Relaxed point defects in In3AlP4 (P-43m)

Each is one defect in a periodic cell, named by the atoms that it adds and removes. Nearby atoms may have rearranged, and its site needn't be the most stable one. Unless it was free, the lattice is the bulk crystal's, which may come from another functional.

S in place of one P atom (Al6In18P23S, charge -1), loosely relaxed in r2SCAN:
48
Lattice="-5.7942 -5.7942 5.7942 -5.7942 5.7942 5.7942 -5.7942 0 -11.5883" pbc="T T T"
In -8.769 -0.104 -8.586
P -7.252 1.388 -7.17
P -10.111 -1.551 -6.943
Al -5.698 0.07 -5.91
Al -11.567 -0.04 -5.776
In -8.742 2.917 -5.777
In -8.453 -3.237 -5.349
S -10.844 -4.488 -4.495
P -7.01 -1.28 -4.469
P -10.219 1.394 -4.399
In -8.606 0.016 -2.986
In -2.969 0.006 -2.982
In -5.75 -2.854 -2.907
In -11.776 -2.821 -2.852
In -11.541 2.989 -2.89
In -14.523 0.06 -2.825
P -10.055 4.633 -1.607
P -10.106 -1.432 -1.489
P -4.383 -1.362 -1.366
P -12.886 1.392 -1.419
P -7.164 1.404 -1.395
Al -0.328 -0.083 -0.065
Al -11.509 -0.043 -0.105
In -8.729 2.994 -0.13
In -8.599 -2.885 -0.011
Al -5.79 0.019 0.015
P -10.195 -4.337 1.321
P -12.925 -1.38 1.296
P -10.189 1.419 1.303
P -1.527 -1.477 1.41
P -7.141 -1.364 1.422
P -4.421 1.364 1.448
P -7.206 4.394 1.37
In -14.269 0.452 2.522
In -11.6 -2.867 2.872
In -8.707 0.031 2.864
In -5.828 2.905 2.915
In -5.77 -2.859 3.009
P -7.315 -4.398 4.332
P -10.217 -1.363 4.409
P -7.18 1.355 4.424
P -12.86 1.413 4.455
P -4.494 4.449 4.454
In -8.737 -2.909 5.814
Al -11.587 -0.008 5.836
In -8.762 2.805 5.805
P -7.272 -1.325 7.181
P -10.267 1.374 7.249

S in place of one P atom (Al12In36P47S, charge +1), relaxed in r2SCAN:
96
Lattice="5.7942 11.5883 5.7942 5.7942 5.7942 -11.5883 -5.7942 11.5883 -5.7942" pbc="T T T"
P 1.375 16.003 -12.972
Al 0.002 11.583 -11.584
In -2.892 14.49 -11.589
In 2.908 14.487 -11.575
Al 0.011 17.385 -11.567
In 2.904 20.283 -11.562
P 4.412 10.208 -10.216
P 1.38 12.974 -10.205
P -1.383 16.004 -10.199
P 4.41 16.013 -10.198
P 1.385 18.771 -10.198
P 4.415 21.801 -10.194
In -0.001 8.696 -8.686
In 2.902 11.605 -8.68
In 0.01 14.495 -8.684
In 5.799 14.497 -8.686
In 2.899 17.39 -8.677
In 0.003 20.281 -8.678
In 5.795 20.281 -8.681
In 2.9 23.185 -8.681
In 5.794 26.062 -8.692
In 5.732 8.759 -8.623
P 4.422 7.163 -7.173
P 1.389 10.21 -7.177
P 7.205 10.213 -7.174
P -1.379 12.958 -7.167
P 4.429 12.974 -7.172
P 1.386 16.003 -7.164
P 7.183 16.009 -7.173
P 4.418 18.766 -7.166
P 1.388 21.798 -7.174
P 7.183 21.8 -7.174
P 4.42 24.564 -7.167
In -2.831 14.552 -5.855
Al 0.003 5.789 -5.791
In 2.904 8.7 -5.784
Al 0.02 11.59 -5.782
Al 5.804 11.592 -5.785
In 2.909 14.486 -5.791
In 8.698 14.495 -5.794
Al 0.007 17.386 -5.783
Al 5.795 17.379 -5.788
Al 11.574 17.364 -5.807
In 2.899 20.28 -5.792
In 8.681 20.276 -5.794
P 1.383 7.18 -4.414
P -1.384 10.209 -4.419
P 4.424 10.208 -4.407
S -4.416 12.968 -4.415
P 1.39 12.976 -4.409
P 7.187 12.98 -4.41
P -1.38 16.006 -4.383
P 4.413 16.003 -4.406
P 10.217 16.017 -4.398
P 1.384 18.774 -4.401
P 7.171 18.771 -4.411
P 4.41 21.798 -4.404
In -2.893 5.799 -2.892
In 2.907 5.811 -2.891
In 0.013 8.693 -2.885
In 2.91 11.596 -2.894
In 0.026 14.488 -2.89
In 5.796 14.486 -2.894
In 2.906 17.39 -2.893
In 8.679 17.391 -2.898
In 0 20.289 -2.889
In 2.894 23.185 -2.908
In -2.828 11.531 -2.828
P 1.372 4.414 -1.382
P -1.377 7.179 -1.376
P 4.416 7.18 -1.365
P 1.39 10.219 -1.384
P -1.37 12.991 -1.369
P 4.422 12.972 -1.376
P 1.393 16.007 -1.379
P 7.183 16.004 -1.383
P -1.368 18.774 -1.367
P 4.421 18.77 -1.373
P 1.395 21.811 -1.371
Al 0.01 5.808 0.01
In 2.902 8.702 0.005
Al 0.013 11.585 0.014
Al 5.799 11.586 0.002
In 2.907 14.487 0.002
Al 0.004 17.375 0.005
In 2.895 20.268 0
P 1.385 7.189 1.386
P 4.415 10.215 1.39
P 1.388 12.982 1.388
P 7.177 12.977 1.377
P 4.413 16.006 1.39
P 1.383 18.764 1.383
In 2.904 5.828 2.905
In 2.901 11.591 2.902
In 5.794 14.481 2.888
P 4.427 12.978 4.427

S in place of one P atom (Al6In18P23S, charge +1), relaxed in HSE06:
48
Lattice="-5.7942 -5.7942 5.7942 -5.7942 5.7942 5.7942 -5.7942 0 -11.5883" pbc="T T T"
P -7.173 -1.378 -10.197
P -7.183 1.366 -7.185
In -8.632 -2.847 -5.863
Al -5.788 0.005 -5.784
In -8.702 2.887 -5.801
S -10.21 -4.417 -4.421
P -7.176 -1.389 -4.398
P -10.201 1.377 -4.409
P -4.408 1.387 -4.402
In -8.684 0.008 -2.896
In -2.896 -0.008 -2.892
In -11.588 2.889 -2.908
In -11.656 -2.842 -2.844
P -15.994 -1.374 -1.378
P -10.188 -1.388 -1.388
P -4.408 -1.38 -1.379
P -12.977 1.365 -1.397
P -7.179 1.391 -1.39
P -10.219 4.409 -1.391
In -8.691 -2.903 0.012
Al -11.576 0.006 0
Al -5.801 0.003 0.001
In -8.681 2.901 -0.001
P -12.976 -1.387 1.36
P -7.179 -1.388 1.383
P -10.195 1.39 1.379
P -4.42 1.388 1.393
P -7.178 4.421 1.381
In -11.588 -2.894 2.897
In -5.798 -2.907 2.879
In -8.686 -0.003 2.893
In -2.914 -0.006 2.887
In -11.565 2.899 2.896
In -5.805 2.908 2.898
In -14.425 -0.066 2.951
P -7.175 -4.401 4.412
P -10.205 -1.382 4.401
P -4.426 -1.395 4.409
P -12.971 1.404 4.403
P -7.177 1.386 4.404
In -8.714 -2.91 5.784
Al -11.584 0 5.787
Al -5.797 0.008 5.792
In -8.683 2.901 5.78
Al -5.82 5.779 5.774
P -7.184 -1.396 7.156
P -10.197 1.391 7.167
In -8.703 -0.007 8.67

S in place of one P atom (Al6In18P23S, charge -1), relaxed in HSE06:
48
Lattice="-5.7942 -5.7942 5.7942 -5.7942 5.7942 5.7942 -5.7942 0 -11.5883" pbc="T T T"
In -8.773 -0.101 -8.58
P -7.254 1.387 -7.163
P -10.092 -1.56 -6.936
Al -5.694 0.059 -5.911
Al -11.56 -0.044 -5.789
In -8.749 2.916 -5.777
In -8.435 -3.243 -5.345
S -10.844 -4.487 -4.489
P -7.023 -1.276 -4.467
P -10.222 1.39 -4.397
In -8.616 0.011 -2.977
In -2.975 0.006 -2.98
In -5.765 -2.857 -2.913
In -11.781 -2.825 -2.853
In -11.53 2.992 -2.887
In -14.524 0.057 -2.828
P -10.042 4.639 -1.616
P -10.125 -1.427 -1.484
P -4.39 -1.374 -1.373
P -12.887 1.395 -1.427
P -7.178 1.41 -1.394
Al -0.328 -0.08 -0.057
Al -11.521 -0.034 -0.093
In -8.736 3.001 -0.128
In -8.605 -2.88 -0.021
Al -5.788 0.023 0.006
P -10.193 -4.336 1.314
P -12.927 -1.39 1.302
P -10.187 1.422 1.311
P -1.529 -1.479 1.419
P -7.138 -1.368 1.413
P -4.416 1.366 1.445
P -7.209 4.395 1.375
In -14.253 0.456 2.519
In -11.596 -2.874 2.873
In -8.701 0.027 2.86
In -5.823 2.905 2.914
In -5.764 -2.848 3.012
P -7.309 -4.399 4.324
P -10.21 -1.366 4.403
P -7.183 1.359 4.421
P -12.859 1.412 4.458
P -4.495 4.453 4.455
In -8.733 -2.91 5.808
Al -11.581 -0.011 5.837
In -8.763 2.809 5.807
P -7.271 -1.323 7.177
P -10.268 1.38 7.254

S in place of one P atom (Al6In18P23S, atomic moments summing to 0.3 μB), relaxed in HSE06:
48
Lattice="-5.7942 -5.7942 5.7942 -5.7942 5.7942 5.7942 -5.7942 0 -11.5883" pbc="T T T"
P -7.181 1.397 -7.2
In -8.655 -2.814 -5.851
Al -5.797 0.019 -5.797
In -8.707 2.907 -5.813
S -10.22 -4.434 -4.432
P -7.173 -1.37 -4.408
P -10.213 1.384 -4.414
P -4.409 1.401 -4.411
In -5.78 -2.881 -2.898
In -11.641 -2.806 -2.871
In -8.702 -0.004 -2.902
In -2.898 0.012 -2.901
In -11.605 2.909 -2.908
P -10.207 -1.369 -1.371
P -4.416 -1.364 -1.387
P -12.996 1.391 -1.392
P -7.192 1.399 -1.401
P -10.227 4.415 -1.385
In -8.693 -2.888 0.005
Al -11.6 0.013 -0.004
Al -5.808 0.024 -0.012
In -8.685 2.915 -0.005
P -12.975 -1.388 1.361
P -7.19 -1.365 1.377
P -1.395 -1.374 1.38
P -10.214 1.407 1.371
P -4.423 1.395 1.379
P -7.182 4.427 1.376
In -11.589 -2.884 2.897
In -5.818 -2.896 2.881
In -14.437 -0.086 2.94
In -8.707 0.023 2.882
In -2.911 0.005 2.888
In -5.808 2.904 2.886
P -7.176 -4.4 4.42
P -10.212 -1.366 4.397
P -4.435 -1.377 4.399
P -12.987 1.404 4.389
P -7.19 1.396 4.398
In -8.72 -2.903 5.779
Al -11.602 0.018 5.78
Al -5.807 0.017 5.793
In -8.699 2.904 5.778
Al -5.814 5.774 5.779
P -7.209 -1.372 7.157
P -10.221 1.408 7.168
In -8.718 0.013 8.675
P -10.218 -1.37 10.199

Sn in place of one In atom (Al6In17P24Sn, charge -1), relaxed in r2SCAN:
48
Lattice="-5.7942 -5.7942 5.7942 -5.7942 5.7942 5.7942 -5.7942 0 -11.5883" pbc="T T T"
In -8.647 0.011 -8.705
P -10.18 -1.369 -7.175
P -7.12 1.428 -7.245
In -8.711 -2.945 -5.81
Al -11.589 -0.004 -5.788
Al -5.849 0.009 -5.796
In -8.652 2.896 -5.836
P -10.162 -4.664 -4.647
P -12.95 -1.412 -4.4
P -7.25 -1.373 -4.397
P -10.18 1.386 -4.426
P -4.435 1.37 -4.402
Sn -11.251 -2.864 -2.939
In -14.463 -0.026 -2.9
In -2.913 -0.009 -2.906
In -11.579 2.894 -2.926
In -5.791 2.899 -2.877
In -5.844 -2.821 -2.825
In -8.729 0.012 -2.835
P -12.952 1.393 -1.397
P -7.182 1.406 -1.365
P -10.239 4.413 -1.374
P -4.419 -1.357 -1.343
P -10.179 -1.152 -1.115
Al -5.81 0.01 0.012
In -8.73 2.898 0.01
In -8.724 -2.851 0.05
Al -11.615 0.122 0.139
P -4.388 1.352 1.348
P -12.97 -1.393 1.409
P -7.164 -1.374 1.42
P -7.195 4.402 1.376
P -10.236 1.489 1.496
In -5.795 2.829 2.828
In -5.764 -2.891 2.907
In -14.516 -0.027 2.877
In -8.714 0.01 2.9
P -4.407 4.312 4.311
P -7.172 -4.424 4.375
P -10.212 -1.375 4.423
P -13.041 1.406 4.427
P -7.177 1.37 4.409
Al -5.797 5.664 5.657
In -8.664 -2.904 5.788
Al -11.624 0.012 5.787
In -8.704 2.871 5.789
P -7.179 4.385 7.141
P -10.213 1.37 7.176

Sn in place of one In atom (Al6In17P24Sn, atomic moments summing to 0.5 μB), relaxed in r2SCAN:
48
Lattice="-5.7942 -5.7942 5.7942 -5.7942 5.7942 5.7942 -5.7942 0 -11.5883" pbc="T T T"
P -10.2 -1.387 -7.176
P -7.181 1.37 -7.184
In -8.674 -2.903 -5.816
Al -5.791 -0.004 -5.793
In -8.682 2.904 -5.801
P -10.156 -4.504 -4.495
P -7.181 -1.382 -4.414
P -10.197 1.382 -4.419
P -4.405 1.375 -4.41
Sn -11.504 -2.897 -2.914
In -5.787 -2.879 -2.884
In -14.489 0.003 -2.889
In -8.681 0.011 -2.9
In -2.892 -0.016 -2.902
In -11.576 2.9 -2.909
P -4.403 -1.38 -1.371
P -12.952 1.381 -1.394
P -7.169 1.386 -1.385
P -10.202 4.409 -1.385
P -10.167 -1.309 -1.301
In -8.679 -2.902 0.018
Al -11.583 0.036 0.04
Al -5.794 -0.004 -0.003
In -8.691 2.89 -0.003
P -12.954 -1.393 1.381
P -7.167 -1.382 1.389
P -10.199 1.406 1.409
P -4.404 1.37 1.368
P -7.174 4.401 1.375
In -11.576 -2.904 2.897
In -5.787 -2.899 2.895
In -14.463 -0.025 2.9
In -8.691 -0.007 2.897
In -2.897 -0.016 2.878
In -5.788 2.874 2.876
P -7.172 -4.418 4.397
P -10.206 -1.384 4.41
P -12.972 1.386 4.411
P -7.175 1.377 4.406
P -4.408 4.384 4.386
In -8.692 -2.914 5.778
Al -11.59 -0.001 5.794
Al -5.79 0.004 5.785
In -8.688 2.884 5.791
Al -5.793 5.757 5.751
P -7.195 -1.374 7.159
P -10.203 1.382 7.177
P -7.171 4.402 7.165

Sn in place of one In atom (Al12In35P48Sn, charge +1), relaxed in r2SCAN:
96
Lattice="5.7942 11.5883 5.7942 5.7942 5.7942 -11.5883 -5.7942 11.5883 -5.7942" pbc="T T T"
P 1.382 18.782 -15.987
In 2.916 17.375 -14.453
P 4.417 12.958 -12.958
P 1.388 15.994 -12.971
P 4.412 24.554 -12.964
In 2.906 14.482 -11.581
Al 0.027 17.377 -11.585
In 2.921 20.25 -11.571
P 4.402 10.196 -10.188
P 1.378 12.972 -10.21
P -1.385 16.014 -10.218
P 4.409 16.005 -10.204
P 1.38 18.769 -10.203
P 4.406 21.798 -10.204
P 7.169 24.557 -10.208
Sn 5.793 8.693 -8.689
In -2.905 11.599 -8.692
In 2.874 11.614 -8.661
In -0.002 14.494 -8.69
In 5.792 14.493 -8.69
In 2.901 17.386 -8.685
In 5.795 20.274 -8.69
In 2.894 23.18 -8.686
In 5.794 26.066 -8.688
P 4.412 7.195 -7.186
P 1.366 10.213 -7.177
P 7.184 10.192 -7.192
P -1.388 12.974 -7.171
P 4.415 12.975 -7.174
P 1.384 16.004 -7.179
P 7.178 16.005 -7.181
P 4.413 18.768 -7.172
P 1.382 21.796 -7.177
P 7.182 21.801 -7.179
P 4.417 24.556 -7.173
In 2.875 8.724 -5.778
Al -0.009 11.591 -5.783
Al 5.772 11.586 -5.79
In -2.878 14.518 -5.808
In 2.894 14.489 -5.792
In 8.684 14.483 -5.802
Al 0.009 17.386 -5.792
Al 5.787 17.374 -5.798
Al 11.562 17.376 -5.792
In 2.896 20.281 -5.792
In 8.67 20.253 -5.812
Al 5.791 23.168 -5.79
In 2.9 26.071 -5.798
P 1.381 7.178 -4.42
P -1.394 10.208 -4.404
P 4.409 10.206 -4.404
P 1.381 12.972 -4.416
P 7.175 12.96 -4.426
P -1.372 16.003 -4.408
P 4.407 16.001 -4.41
P 10.198 15.995 -4.407
P 1.381 18.773 -4.408
P 7.159 18.769 -4.416
P 4.403 21.8 -4.406
In -2.894 5.799 -2.902
In 2.904 5.809 -2.899
In 0.003 8.689 -2.889
In 5.793 8.691 -2.887
In 2.896 11.6 -2.892
In 0.012 14.486 -2.895
In 5.792 14.48 -2.905
In 2.898 17.39 -2.896
In 8.671 17.377 -2.924
In -0.001 20.285 -2.89
In 5.78 20.281 -2.896
P 1.387 4.417 -1.392
P 4.416 7.176 -1.375
P 1.387 10.207 -1.385
P -1.363 12.969 -1.377
P 4.42 12.971 -1.38
P 1.387 16.002 -1.386
P 7.184 16.002 -1.39
P 4.413 18.769 -1.376
P 1.382 21.81 -1.369
Al 0.025 5.793 0
In 2.904 8.696 -0.002
Al 0.011 11.579 0.007
Al 5.795 11.584 0.002
In 2.904 14.487 -0.004
Al 0.002 17.372 -0.001
Al 5.794 17.378 -0.006
In 2.892 20.277 0.003
P 1.38 7.186 1.381
P 4.41 10.209 1.388
P 1.384 12.977 1.377
P 7.173 12.978 1.376
P 4.415 16.005 1.382
In 2.917 5.817 2.87
In 2.894 11.593 2.892
In 5.795 14.488 2.891
P 4.415 12.974 4.411

Sn in place of one In atom (Al6In17P24Sn, charge -1), relaxed in HSE06:
48
Lattice="-5.7942 -5.7942 5.7942 -5.7942 5.7942 5.7942 -5.7942 0 -11.5883" pbc="T T T"
In -8.646 0.014 -8.7
P -10.181 -1.378 -7.184
P -7.113 1.427 -7.246
In -8.715 -2.943 -5.806
Al -11.586 -0.006 -5.793
Al -5.853 0.004 -5.792
In -8.647 2.89 -5.841
P -10.158 -4.666 -4.646
P -12.947 -1.407 -4.405
P -7.254 -1.379 -4.383
P -10.182 1.391 -4.429
P -4.44 1.375 -4.403
Sn -11.245 -2.861 -2.942
In -14.462 -0.035 -2.898
In -2.912 -0.006 -2.915
In -11.579 2.893 -2.924
In -5.794 2.902 -2.879
In -5.842 -2.819 -2.82
In -8.735 0.018 -2.834
P -12.96 1.398 -1.4
P -7.182 1.408 -1.365
P -10.24 4.415 -1.376
P -4.408 -1.354 -1.346
P -10.17 -1.15 -1.112
In -8.724 -2.853 0.047
Al -5.811 0.005 0.012
In -8.731 2.899 0.006
Al -11.609 0.126 0.135
P -4.381 1.349 1.344
P -12.967 -1.395 1.401
P -7.174 -1.374 1.424
P -7.193 4.395 1.373
P -10.235 1.494 1.501
In -5.79 2.827 2.823
In -5.777 -2.894 2.908
In -14.516 -0.031 2.872
In -8.715 0.015 2.908
P -4.409 4.305 4.311
P -7.18 -4.428 4.379
P -10.213 -1.377 4.424
P -13.043 1.404 4.419
P -7.175 1.379 4.405
Al -5.796 5.663 5.661
In -8.662 -2.899 5.793
Al -11.623 0.017 5.79
In -8.704 2.87 5.793
P -7.184 4.385 7.149
P -10.209 1.371 7.188

O in place of one P atom (Al6In18OP23, charge +1), loosely relaxed in r2SCAN:
48
Lattice="-5.7942 -5.7942 5.7942 -5.7942 5.7942 5.7942 -5.7942 0 -11.5883" pbc="T T T"
P -7.102 -1.302 -10.192
In -8.703 -0.05 -8.662
P -7.145 1.354 -7.207
P -10.231 -1.45 -7.131
Al -11.585 0.004 -5.791
Al -5.81 -0.025 -5.775
In -8.689 2.898 -5.838
In -8.789 -3.02 -5.741
Al -11.391 -5.584 -5.586
O -10.298 -4.502 -4.5
P -7.231 -1.451 -4.41
P -12.938 -1.442 -4.441
P -10.197 1.384 -4.409
P -4.422 1.374 -4.381
In -11.54 -3.017 -3.008
In -8.682 0 -2.896
In -11.614 2.899 -2.893
In -2.862 0.013 -2.841
P -10.201 -1.454 -1.453
P -4.408 -1.37 -1.367
P -13.013 1.355 -1.376
P -7.178 1.393 -1.386
P -10.221 4.456 -1.43
P -15.998 -1.292 -1.305
In -8.703 -2.916 0.003
Al -11.581 -0.025 -0.047
Al -5.8 0.013 0.024
In -8.669 2.94 -0.019
P -13.011 -1.349 1.345
P -10.196 1.389 1.335
P -7.185 -1.399 1.381
P -4.424 1.394 1.441
P -7.168 4.454 1.385
In -14.582 0.055 2.782
In -11.612 -2.869 2.894
In -5.808 -2.927 2.883
In -8.685 0.013 2.881
In -11.562 2.896 2.891
In -5.8 2.961 2.944
P -13.026 1.395 4.339
P -10.207 -1.372 4.396
P -7.169 1.391 4.413
P -7.104 -4.406 4.493
In -8.719 -2.92 5.779
Al -11.595 0.021 5.755
In -8.636 2.95 5.794
P -10.173 1.397 7.148
In -8.687 -0.049 8.663

O in place of one P atom (Al6In18OP23, charge -1), loosely relaxed in r2SCAN:
48
Lattice="-5.7942 -5.7942 5.7942 -5.7942 5.7942 5.7942 -5.7942 0 -11.5883" pbc="T T T"
In -8.753 -0.116 -8.55
P -7.2 1.382 -7.186
P -10.157 -1.563 -6.944
Al -5.737 0.028 -5.857
Al -11.573 -0.034 -5.753
In -8.696 2.937 -5.79
Al -11.714 -5.638 -5.603
In -8.699 -3.252 -5.36
O -10.901 -4.527 -4.492
P -7.086 -1.372 -4.473
P -10.193 1.395 -4.398
P -4.398 1.427 -4.433
In -11.617 -3.063 -3.057
In -8.618 -0.022 -2.957
In -2.922 0.014 -2.909
In -11.562 2.952 -2.869
In -14.474 0.014 -2.815
P -10.099 4.62 -1.584
P -10.162 -1.494 -1.526
P -4.395 -1.371 -1.36
P -12.93 1.408 -1.356
P -7.158 1.398 -1.395
P -16.06 -1.259 -1.245
Al -11.528 -0.06 -0.103
In -8.691 3.006 -0.117
In -8.625 -2.908 -0.036
Al -5.783 0.028 0.036
P -12.955 -1.332 1.344
P -10.163 1.41 1.289
P -7.149 -1.387 1.407
P -1.453 -1.402 1.435
P -7.177 4.426 1.389
P -4.418 1.381 1.493
In -14.504 0.438 2.516
In -11.601 -2.852 2.873
In -8.683 0.035 2.867
In -11.548 2.913 2.882
In -5.784 -2.89 2.984
In -5.796 2.971 2.981
P -7.245 -4.398 4.425
P -10.207 -1.354 4.409
P -12.912 1.381 4.395
P -7.163 1.372 4.437
In -8.741 -2.897 5.818
Al -11.578 0.025 5.813
In -8.705 2.869 5.824
P -7.209 -1.392 7.201
P -10.208 1.379 7.239

O in place of one P atom (Al6In18OP23, charge -3), loosely relaxed in r2SCAN:
48
Lattice="-5.7942 -5.7942 5.7942 -5.7942 5.7942 5.7942 -5.7942 0 -11.5883" pbc="T T T"
In -8.734 -0.083 -8.58
P -7.232 1.408 -7.194
P -10.125 -1.56 -7.006
Al -5.852 0.01 -5.838
In -8.679 2.943 -5.772
Al -11.543 -0.089 -5.739
In -8.782 -3.402 -5.411
O -10.892 -4.333 -5.131
P -4.482 1.452 -4.478
P -7.197 -1.381 -4.442
P -10.201 1.409 -4.402
P -12.802 -1.564 -4.327
In -11.196 -3.404 -2.993
In -3.025 -0.001 -3.015
In -5.82 -2.842 -2.884
In -14.35 -0.088 -2.911
In -8.671 0.01 -2.894
In -11.573 2.949 -2.888
P -10.157 4.569 -1.495
P -10.215 -1.358 -1.398
P -4.406 -1.358 -1.354
P -12.955 1.404 -1.402
P -7.158 1.423 -1.377
In -8.747 2.961 -0.088
In -8.676 -2.817 -0.004
Al -11.58 0.009 -0.015
Al -5.782 0.049 0.024
P -7.13 -1.345 1.427
P -1.376 -1.316 1.369
P -13.065 -1.237 1.437
P -10.203 1.433 1.386
P -4.394 1.385 1.436
P -7.192 4.404 1.374
In -14.633 0.638 2.718
In -11.649 -2.813 2.858
In -8.691 0.038 2.911
In -5.788 2.919 2.933
In -5.754 -2.898 2.957
P -7.336 -4.409 4.245
P -10.197 -1.375 4.443
P -12.916 1.439 4.49
P -7.142 1.359 4.46
Al -5.905 -5.641 5.675
In -8.635 -2.895 5.824
Al -11.567 0.029 5.828
In -8.664 2.912 5.827
P -10.143 1.36 7.225
P -10.22 -1.322 10.217

O in place of one P atom (Al6In18OP23, charge -2, atomic moments summing to 0.5 μB), loosely relaxed in r2SCAN:
48
Lattice="-5.7942 -5.7942 5.7942 -5.7942 5.7942 5.7942 -5.7942 0 -11.5883" pbc="T T T"
In -8.724 -0.069 -8.6
P -7.192 1.403 -7.205
P -10.144 -1.525 -7.029
Al -11.553 -0.063 -5.751
Al -5.848 -0.008 -5.827
In -8.671 2.948 -5.784
In -8.833 -3.313 -5.457
O -10.847 -4.34 -5.068
P -4.489 1.442 -4.46
P -7.21 -1.419 -4.437
P -10.198 1.408 -4.402
P -12.827 -1.53 -4.345
In -11.248 -3.308 -3.04
In -3.007 0.009 -2.991
In -5.81 -2.87 -2.881
In -14.368 -0.077 -2.895
In -8.678 -0.007 -2.9
In -11.581 2.952 -2.884
P -10.161 4.562 -1.486
P -10.209 -1.399 -1.412
P -4.409 -1.364 -1.365
P -16.016 -1.322 -1.361
P -12.969 1.404 -1.368
P -7.169 1.414 -1.389
In -8.721 2.968 -0.078
In -8.669 -2.852 0.001
Al -11.579 -0.006 -0.022
Al -5.788 0.04 0.018
P -7.141 -1.357 1.417
P -1.372 -1.318 1.371
P -13.057 -1.239 1.431
P -10.195 1.425 1.365
P -4.4 1.384 1.433
P -7.187 4.416 1.383
In -14.629 0.552 2.74
In -5.76 -2.897 2.943
In -11.644 -2.808 2.877
In -8.686 0.037 2.902
In -5.792 2.923 2.933
P -7.31 -4.406 4.275
P -10.19 -1.367 4.437
P -12.911 1.413 4.488
P -7.15 1.369 4.452
Al -5.879 -5.637 5.71
In -8.651 -2.897 5.817
Al -11.553 0.025 5.837
In -8.666 2.917 5.819
P -10.134 1.367 7.229

O in place of one P atom (Al6In18OP23, atomic moments summing to 0.5 μB), loosely relaxed in r2SCAN:
48
Lattice="-5.7942 -5.7942 5.7942 -5.7942 5.7942 5.7942 -5.7942 0 -11.5883" pbc="T T T"
P -7.132 -1.336 -10.204
In -8.693 -0.051 -8.654
P -7.134 1.375 -7.226
P -10.205 -1.453 -7.12
Al -11.583 -0.009 -5.793
Al -5.808 -0.018 -5.8
In -8.672 2.896 -5.834
Al -11.459 -5.649 -5.659
In -8.838 -3.071 -5.647
O -10.388 -4.572 -4.584
P -12.923 -1.446 -4.422
P -7.215 -1.433 -4.434
P -10.2 1.386 -4.416
P -4.427 1.39 -4.402
In -11.444 -3.062 -3.061
In -14.456 -0.049 -2.909
In -8.681 -0.012 -2.907
In -2.886 0.012 -2.874
In -11.611 2.9 -2.885
P -10.204 4.474 -1.451
P -10.208 -1.435 -1.441
P -4.411 -1.378 -1.378
P -13.014 1.377 -1.36
P -7.177 1.392 -1.393
P -16.001 -1.327 -1.333
In -8.692 -2.91 -0.016
Al -11.589 -0.023 -0.044
Al -5.796 0.011 0.011
In -8.685 2.944 -0.043
P -10.198 1.395 1.334
P -7.176 -1.397 1.379
P -13.02 -1.334 1.363
P -4.413 1.383 1.423
P -7.173 4.435 1.379
In -14.63 0.158 2.725
In -11.619 -2.859 2.884
In -5.792 -2.916 2.895
In -8.69 0.012 2.874
In -11.583 2.898 2.885
In -5.794 2.938 2.926
P -10.204 -1.375 4.4
P -13.002 1.379 4.359
P -7.171 1.383 4.408
P -7.136 -4.416 4.453
In -8.701 -2.912 5.785
Al -11.592 0.019 5.769
In -8.658 2.925 5.795
P -10.174 1.382 7.169

O in place of one P atom (Al6In18OP23, charge +1), loosely relaxed in HSE06:
48
Lattice="-5.7942 -5.7942 5.7942 -5.7942 5.7942 5.7942 -5.7942 0 -11.5883" pbc="T T T"
P -7.093 -1.298 -10.205
In -8.7 -0.061 -8.672
P -7.157 1.349 -7.212
In -8.776 -3.003 -5.77
Al -11.589 0.009 -5.791
Al -5.816 -0.026 -5.777
In -8.694 2.899 -5.841
Al -11.37 -5.563 -5.57
O -10.279 -4.481 -4.483
P -7.237 -1.452 -4.404
P -10.2 1.392 -4.409
P -4.428 1.375 -4.38
In -11.563 -3.001 -2.996
In -8.685 0.006 -2.897
In -11.622 2.9 -2.898
In -2.862 0.021 -2.841
P -10.193 -1.457 -1.454
P -4.4 -1.375 -1.374
P -13.013 1.347 -1.384
P -7.176 1.39 -1.385
P -10.229 4.446 -1.428
P -16.006 -1.291 -1.299
In -8.703 -2.919 0.009
Al -11.578 -0.026 -0.048
Al -5.79 0.01 0.021
In -8.668 2.936 -0.022
P -13.008 -1.356 1.34
P -10.191 1.389 1.336
P -7.183 -1.398 1.38
P -4.414 1.392 1.442
P -7.174 4.446 1.393
In -14.569 0.032 2.797
In -11.612 -2.869 2.899
In -5.812 -2.931 2.882
In -8.682 0.014 2.883
In -11.561 2.895 2.889
In -5.79 2.959 2.943
P -13.026 1.398 4.339
P -10.206 -1.37 4.396
P -4.446 -1.445 4.448
P -7.171 1.401 4.412
P -7.099 -4.412 4.498
In -8.719 -2.923 5.773
Al -11.602 0.015 5.76
In -8.639 2.949 5.803
P -7.155 -1.44 7.142
P -10.177 1.393 7.15
In -8.697 -0.054 8.665

O in place of one P atom (Al6In18OP23, atomic moments summing to 0.5 μB), relaxed in HSE06:
48
Lattice="-5.7942 -5.7942 5.7942 -5.7942 5.7942 5.7942 -5.7942 0 -11.5883" pbc="T T T"
P -7.111 -1.32 -10.214
In -8.668 -0.033 -8.658
P -7.132 1.389 -7.204
P -10.204 -1.434 -7.134
Al -11.582 -0.004 -5.784
Al -5.832 -0.018 -5.777
In -8.676 2.898 -5.823
Al -11.385 -5.669 -5.682
In -8.849 -3.053 -5.688
O -10.23 -4.669 -4.693
P -12.907 -1.443 -4.403
P -7.253 -1.445 -4.412
P -10.203 1.395 -4.399
P -4.433 1.391 -4.383
In -11.404 -3.008 -2.985
In -5.806 -2.881 -2.883
In -14.46 -0.05 -2.916
In -8.701 -0.005 -2.882
In -2.881 0.019 -2.86
In -11.622 2.905 -2.883
P -15.993 -1.364 -1.37
P -10.218 -1.374 -1.366
P -4.413 -1.369 -1.368
P -13.028 1.386 -1.36
P -7.187 1.403 -1.384
P -10.226 4.464 -1.423
In -8.709 -2.899 0
Al -11.611 0.016 0.003
Al -5.801 0.017 0.019
In -8.691 2.947 -0.022
P -7.184 -1.392 1.391
P -13.036 -1.329 1.387
P -10.209 1.421 1.373
P -4.397 1.379 1.417
P -7.176 4.443 1.385
In -14.653 0.126 2.756
In -11.621 -2.854 2.9
In -5.796 -2.908 2.897
In -8.694 0.021 2.889
In -5.794 2.92 2.904
P -10.195 -1.378 4.411
P -13.031 1.383 4.361
P -7.168 1.391 4.414
P -7.114 -4.422 4.462
In -8.674 -2.91 5.796
Al -11.593 0.025 5.77
In -8.649 2.939 5.798
P -10.172 1.396 7.172
